Trigonal Pb3Bi2Te6 from first principles

Pb3Bi2Te6 was modelled from Sr3Bi2Se6 (R-3m; itself a constructed crystal) by replacing Sr by Pb, then replacing Se by Te.

We optimised the atoms and lattice with plane-wave r2SCAN+rVV10 in our DFT code, keeping the symmetry. We then ran the hybrid HSE06 (VASP) on the result. For comparison we relaxed it with rVV10 (our DFT code) and r2SCAN+rVV10+SOC (our DFT code).

Computing times, on virtual CPUs of a shared AMD EPYC server
Method | k-points | One run
r2SCAN+rVV10 (our DFT code) | 6×6×6 | 56 s on 2 CPUs
rVV10 (our DFT code) | 6×6×6 | 70 s on 1 CPU
SCAN+rVV10 (VASP) | 6×6×6 | not given
r2SCAN+rVV10+SOC (our DFT code) | 6×6×6 | 62 s on 4 CPUs
HSE06 (VASP) | 3×3×3 | not given
DD-r2SCANH+SOC (our DFT code) | 3×3×3 | 1.9 min on 12 CPUs
One run is the wall time to compute the 11-atom cell from scratch, at fixed geometry with those k-points, plus any analysis of its bands, orbitals and charges, which differs between methods. One run of DD-r2SCANH+SOC (our DFT code) leaves out the run for its permittivity.

The crystal is trigonal (R-3m). Its primitive cell in fractional coordinates:
a, b, c = 4.494, 4.494, 21.882 Å; α, β, γ = 90°, 95.89°, 120°
Te 0.1766 0.0883 0.2649
Te 0.8234 0.9117 0.7351
Te 0.378 0.189 0.5671
Te 0.622 0.811 0.4329
Te 0.7254 0.3627 0.0882
Te 0.2746 0.6373 0.9118
Pb 0 0 0
Pb 0.5485 0.2743 0.8228
Pb 0.4515 0.7257 0.1772
Bi 0.9048 0.4524 0.3572
Bi 0.0952 0.5476 0.6428

Bi has 6 Te at 3.07 to 3.28 Å.

At 0 K, r2SCAN+rVV10 finds no imaginary vibration at the zone centre.

Property | r2SCAN+rVV10 | HSE06 | rVV10 | r2SCAN+rVV10+SOC
Band gap (eV) | 0.86 | 1.04 | 0.52 | 0.05
Formation energy (eV/atom) | −0.389 | n/a | −0.322 | −0.305
Volume per atom (Å³) | 34.55 | n/a | 36.00 | 34.37
Bulk modulus (GPa) | n/a | n/a | 37 | n/a
Harmonic-mean electron mass (m_e) | 0.194 | n/a | 0.141 | n/a
Harmonic-mean hole mass (m_e) | 0.15 | n/a | 0.13 | n/a

In r2SCAN+rVV10 the gap is direct; the valence edge is mainly Te p; the conduction edge is mainly Bi p, Pb p and Te s. The tight-binding model GFN1-xTB disagrees on the bulk modulus, giving 77 GPa.